Relaxed structures: BeAs2

Hydrostatic pressure was applied to BeAs2. The atoms and the lattice relaxed at each pressure.

BeAs2 (C2/c), relaxed in TM (VASP):
{"group": "C2/c", "cell": {"a": 10.65, "b": 10.648, "c": 8.302, "beta": 108.68}, "sites": [["As", "4e", 0, 0.0756, 0.75], ["As", "4e", 0, 0.4509, 0.25], ["As", "8f", 0.0796, 0.3126, 0.0695], ["As", "8f", 0.1693, 0.0627, 0.4282], ["As", "8f", 0.2371, 0.3122, 0.7504], ["Be", "8f", 0.0826, 0.1862, 0.5755], ["Be", "8f", 0.1699, 0.4389, 0.9242]]}

BeAs2 (C2/c), relaxed in revTPSS (VASP):
{"group": "C2/c", "cell": {"a": 10.723, "b": 10.721, "c": 8.356, "beta": 108.68}, "sites": [["As", "4e", 0, 0.0754, 0.75], ["As", "4e", 0, 0.4506, 0.25], ["As", "8f", 0.0797, 0.3127, 0.0697], ["As", "8f", 0.1692, 0.0627, 0.4277], ["As", "8f", 0.2374, 0.3121, 0.7505], ["Be", "8f", 0.0825, 0.1862, 0.5752], ["Be", "8f", 0.1701, 0.439, 0.9245]]}

BeAs2 (C2/c), at 4 GPa, relaxed in HSE06 (VASP):
{"group": "C2/c", "cell": {"a": 10.491, "b": 10.491, "c": 8.229, "beta": 108.6}, "sites": [["As", "4e", 0, 0.0754, 0.75], ["As", "4e", 0, 0.4503, 0.25], ["As", "8f", 0.0796, 0.3124, 0.0701], ["As", "8f", 0.1693, 0.0628, 0.4281], ["As", "8f", 0.2373, 0.3122, 0.7503], ["Be", "8f", 0.0827, 0.1862, 0.5763], ["Be", "8f", 0.1696, 0.4387, 0.9235]]}

BeAs2 (C2/c), at 4 GPa, relaxed in PBEsol (GPAW):
{"group": "C2/c", "cell": {"a": 10.527, "b": 10.524, "c": 8.192, "beta": 108.7}, "sites": [["As", "4e", 0, 0.0766, 0.75], ["As", "4e", 0, 0.4518, 0.25], ["As", "8f", 0.0795, 0.3127, 0.0683], ["As", "8f", 0.1696, 0.0626, 0.4293], ["As", "8f", 0.2361, 0.3121, 0.7501], ["Be", "8f", 0.0825, 0.1863, 0.5756], ["Be", "8f", 0.1699, 0.4389, 0.9235]]}

BeAs2 (C2/c), at 4 GPa, relaxed in r2SCAN (VASP):
{"group": "C2/c", "cell": {"a": 10.547, "b": 10.545, "c": 8.231, "beta": 108.66}, "sites": [["As", "4e", 0, 0.0753, 0.75], ["As", "4e", 0, 0.4504, 0.25], ["As", "8f", 0.0796, 0.3125, 0.0695], ["As", "8f", 0.1693, 0.0627, 0.4284], ["As", "8f", 0.2374, 0.3122, 0.7503], ["Be", "8f", 0.0827, 0.1862, 0.5759], ["Be", "8f", 0.1698, 0.4389, 0.9235]]}

BeAs2 (C2/c), at 4 GPa, relaxed in TM (VASP):
{"group": "C2/c", "cell": {"a": 10.49, "b": 10.488, "c": 8.171, "beta": 108.69}, "sites": [["As", "4e", 0, 0.0766, 0.75], ["As", "4e", 0, 0.4518, 0.25], ["As", "8f", 0.0795, 0.3126, 0.069], ["As", "8f", 0.1695, 0.0626, 0.4292], ["As", "8f", 0.2361, 0.3122, 0.75], ["Be", "8f", 0.0824, 0.1863, 0.5755], ["Be", "8f", 0.1698, 0.4387, 0.9237]]}

BeAs2 (C2/c), at 4 GPa, relaxed in revTPSS (VASP):
{"group": "C2/c", "cell": {"a": 10.554, "b": 10.551, "c": 8.216, "beta": 108.7}, "sites": [["As", "4e", 0, 0.0764, 0.75], ["As", "4e", 0, 0.4515, 0.25], ["As", "8f", 0.0796, 0.3127, 0.0691], ["As", "8f", 0.1695, 0.0626, 0.4287], ["As", "8f", 0.2364, 0.3121, 0.7501], ["Be", "8f", 0.0824, 0.1863, 0.5753], ["Be", "8f", 0.1699, 0.4388, 0.924]]}

BeAs2 (C2/c), at 8 GPa, relaxed in HSE06 (VASP):
{"group": "C2/c", "cell": {"a": 10.355, "b": 10.355, "c": 8.121, "beta": 108.6}, "sites": [["As", "4e", 0, 0.0762, 0.75], ["As", "4e", 0, 0.4511, 0.25], ["As", "8f", 0.0796, 0.3124, 0.0695], ["As", "8f", 0.1695, 0.0627, 0.4289], ["As", "8f", 0.2365, 0.3122, 0.75], ["Be", "8f", 0.0826, 0.1863, 0.5763], ["Be", "8f", 0.1695, 0.4386, 0.9231]]}

BeAs2 (C2/c), at 8 GPa, relaxed in PBEsol (GPAW):
{"group": "C2/c", "cell": {"a": 10.391, "b": 10.388, "c": 8.079, "beta": 108.71}, "sites": [["As", "4e", 0, 0.0775, 0.75], ["As", "4e", 0, 0.4526, 0.25], ["As", "8f", 0.0795, 0.3127, 0.068], ["As", "8f", 0.1697, 0.0625, 0.4301], ["As", "8f", 0.2353, 0.3121, 0.7497], ["Be", "8f", 0.0823, 0.1863, 0.5754], ["Be", "8f", 0.1698, 0.4387, 0.9233]]}

BeAs2 (C2/c), at 8 GPa, relaxed in r2SCAN (VASP):
{"group": "C2/c", "cell": {"a": 10.409, "b": 10.407, "c": 8.119, "beta": 108.67}, "sites": [["As", "4e", 0, 0.0761, 0.75], ["As", "4e", 0, 0.4512, 0.25], ["As", "8f", 0.0795, 0.3125, 0.0689], ["As", "8f", 0.1695, 0.0626, 0.4293], ["As", "8f", 0.2366, 0.3122, 0.75], ["Be", "8f", 0.0826, 0.1863, 0.576], ["Be", "8f", 0.1697, 0.4387, 0.9231]]}

BeAs2 (C2/c), at 8 GPa, relaxed in TM (VASP):
{"group": "C2/c", "cell": {"a": 10.358, "b": 10.355, "c": 8.061, "beta": 108.7}, "sites": [["As", "4e", 0, 0.0775, 0.75], ["As", "4e", 0, 0.4526, 0.25], ["As", "8f", 0.0796, 0.3125, 0.0687], ["As", "8f", 0.1697, 0.0624, 0.43], ["As", "8f", 0.2351, 0.3122, 0.7495], ["Be", "8f", 0.0822, 0.1864, 0.5753], ["Be", "8f", 0.1697, 0.4385, 0.9234]]}

BeAs2 (C2/c), at 8 GPa, relaxed in revTPSS (VASP):
{"group": "C2/c", "cell": {"a": 10.414, "b": 10.411, "c": 8.099, "beta": 108.71}, "sites": [["As", "4e", 0, 0.0773, 0.75], ["As", "4e", 0, 0.4524, 0.25], ["As", "8f", 0.0796, 0.3126, 0.0688], ["As", "8f", 0.1696, 0.0624, 0.4296], ["As", "8f", 0.2354, 0.3121, 0.7497], ["Be", "8f", 0.0822, 0.1863, 0.5751], ["Be", "8f", 0.1698, 0.4386, 0.9236]]}

BeAs2 (C2/c), at 12 GPa, relaxed in HSE06 (VASP):
{"group": "C2/c", "cell": {"a": 10.238, "b": 10.239, "c": 8.029, "beta": 108.6}, "sites": [["As", "4e", 0, 0.0769, 0.75], ["As", "4e", 0, 0.4518, 0.25], ["As", "8f", 0.0796, 0.3124, 0.0692], ["As", "8f", 0.1696, 0.0626, 0.4296], ["As", "8f", 0.2357, 0.3123, 0.7497], ["Be", "8f", 0.0824, 0.1863, 0.5763], ["Be", "8f", 0.1694, 0.4384, 0.9228]]}

BeAs2 (C2/c), at 12 GPa, relaxed in PBEsol (GPAW):
{"group": "C2/c", "cell": {"a": 10.275, "b": 10.271, "c": 7.982, "beta": 108.73}, "sites": [["As", "4e", 0, 0.0783, 0.75], ["As", "4e", 0, 0.4533, 0.25], ["As", "8f", 0.0797, 0.3126, 0.068], ["As", "8f", 0.1698, 0.0623, 0.4307], ["As", "8f", 0.2344, 0.3121, 0.7492], ["Be", "8f", 0.082, 0.1864, 0.575], ["Be", "8f", 0.1697, 0.4386, 0.9231]]}

BeAs2 (C2/c), at 12 GPa, relaxed in r2SCAN (VASP):
{"group": "C2/c", "cell": {"a": 10.291, "b": 10.289, "c": 8.023, "beta": 108.67}, "sites": [["As", "4e", 0, 0.0768, 0.75], ["As", "4e", 0, 0.4518, 0.25], ["As", "8f", 0.0796, 0.3125, 0.0686], ["As", "8f", 0.1697, 0.0625, 0.43], ["As", "8f", 0.2358, 0.3122, 0.7496], ["Be", "8f", 0.0824, 0.1863, 0.576], ["Be", "8f", 0.1696, 0.4386, 0.9228]]}

BeAs2 (C2/c), at 12 GPa, relaxed in TM (VASP):
{"group": "C2/c", "cell": {"a": 10.244, "b": 10.242, "c": 7.964, "beta": 108.72}, "sites": [["As", "4e", 0, 0.0784, 0.75], ["As", "4e", 0, 0.4534, 0.25], ["As", "8f", 0.0799, 0.3125, 0.0688], ["As", "8f", 0.1697, 0.0622, 0.4307], ["As", "8f", 0.2341, 0.3122, 0.7488], ["Be", "8f", 0.0818, 0.1865, 0.5747], ["Be", "8f", 0.1697, 0.4383, 0.9232]]}

BeAs2 (C2/c), at 12 GPa, relaxed in revTPSS (VASP):
{"group": "C2/c", "cell": {"a": 10.295, "b": 10.292, "c": 7.998, "beta": 108.73}, "sites": [["As", "4e", 0, 0.0782, 0.75], ["As", "4e", 0, 0.4532, 0.25], ["As", "8f", 0.0799, 0.3126, 0.0688], ["As", "8f", 0.1697, 0.0622, 0.4303], ["As", "8f", 0.2344, 0.3121, 0.749], ["Be", "8f", 0.0818, 0.1864, 0.5746], ["Be", "8f", 0.1698, 0.4384, 0.9234]]}

BeAs2 (C2/c), at 16 GPa, relaxed in HSE06 (VASP):
{"group": "C2/c", "cell": {"a": 10.136, "b": 10.137, "c": 7.947, "beta": 108.6}, "sites": [["As", "4e", 0, 0.0776, 0.75], ["As", "4e", 0, 0.4524, 0.25], ["As", "8f", 0.0797, 0.3123, 0.069], ["As", "8f", 0.1697, 0.0624, 0.4303], ["As", "8f", 0.235, 0.3123, 0.7492], ["Be", "8f", 0.0822, 0.1864, 0.576], ["Be", "8f", 0.1693, 0.4383, 0.9226]]}

BeAs2 (C2/c), at 16 GPa, relaxed in PBEsol (GPAW):
{"group": "C2/c", "cell": {"a": 10.174, "b": 10.17, "c": 7.895, "beta": 108.75}, "sites": [["As", "4e", 0, 0.0791, 0.75], ["As", "4e", 0, 0.4539, 0.25], ["As", "8f", 0.08, 0.3126, 0.0682], ["As", "8f", 0.1699, 0.0621, 0.4312], ["As", "8f", 0.2334, 0.3121, 0.7485], ["Be", "8f", 0.0815, 0.1864, 0.5744], ["Be", "8f", 0.1697, 0.4383, 0.923]]}

BeAs2 (C2/c), at 16 GPa, relaxed in r2SCAN (VASP):
{"group": "C2/c", "cell": {"a": 10.188, "b": 10.185, "c": 7.938, "beta": 108.68}, "sites": [["As", "4e", 0, 0.0775, 0.75], ["As", "4e", 0, 0.4524, 0.25], ["As", "8f", 0.0797, 0.3124, 0.0685], ["As", "8f", 0.1698, 0.0624, 0.4306], ["As", "8f", 0.2351, 0.3122, 0.7491], ["Be", "8f", 0.0822, 0.1864, 0.5757], ["Be", "8f", 0.1695, 0.4384, 0.9226]]}

BeAs2 (C2/c), at 16 GPa, relaxed in TM (VASP):
{"group": "C2/c", "cell": {"a": 10.145, "b": 10.142, "c": 7.878, "beta": 108.73}, "sites": [["As", "4e", 0, 0.0794, 0.75], ["As", "4e", 0, 0.4541, 0.25], ["As", "8f", 0.0805, 0.3124, 0.0692], ["As", "8f", 0.1697, 0.0619, 0.4313], ["As", "8f", 0.233, 0.3124, 0.7478], ["Be", "8f", 0.0812, 0.1865, 0.5739], ["Be", "8f", 0.1696, 0.438, 0.9231]]}

BeAs2 (C2/c), at 16 GPa, relaxed in revTPSS (VASP):
{"group": "C2/c", "cell": {"a": 10.192, "b": 10.189, "c": 7.908, "beta": 108.75}, "sites": [["As", "4e", 0, 0.0792, 0.75], ["As", "4e", 0, 0.4539, 0.25], ["As", "8f", 0.0804, 0.3125, 0.0692], ["As", "8f", 0.1697, 0.0619, 0.4309], ["As", "8f", 0.2333, 0.3122, 0.748], ["Be", "8f", 0.0813, 0.1865, 0.5737], ["Be", "8f", 0.1697, 0.4381, 0.9233]]}
